Relaxed surfaces of ZrClBr (P-3m1)

Miller indices refer to the conventional cell with roughly a = 3.4 Å, c = 13.2 Å. A slab's termination, or an adsorbate's site, needn't be the most stable one. Unless it was free, the lattice is the bulk crystal's, which may come from another functional.

A (0001) slab (2 Br, 2 Cl and 2 Zr atoms), relaxed in r2SCAN+rVV10:
6
Lattice="3.4131 0 0 -1.7065 2.9558 0 0 0 24.9295" pbc="T T F"
Br 0 1.971 7.356
Zr 1.707 0.985 9.229
Cl 0 1.971 10.935
Cl 1.707 0.985 13.994
Zr 0 1.971 15.701
Br 1.707 0.985 17.574

A (0001) slab (4 Br, 4 Cl and 4 Zr atoms), relaxed in r2SCAN+rVV10 with the first 6 atoms held:
12
Lattice="3.4131 0 0 -1.7065 2.9558 0 0 0 37.9416" pbc="T T F"
Cl 1.707 0.985 13.916
Zr 0 1.971 15.591
Br 1.707 0.985 17.429
Br 0 1.971 20.512
Zr 1.707 0.985 22.351
Cl 0 1.971 24.026
Br 0 1.971 7.277
Zr 1.707 0.985 9.151
Cl 0 1.971 10.857
Cl 1.707 0.985 27.084
Zr 0 1.971 28.791
Br 1.707 0.985 30.665
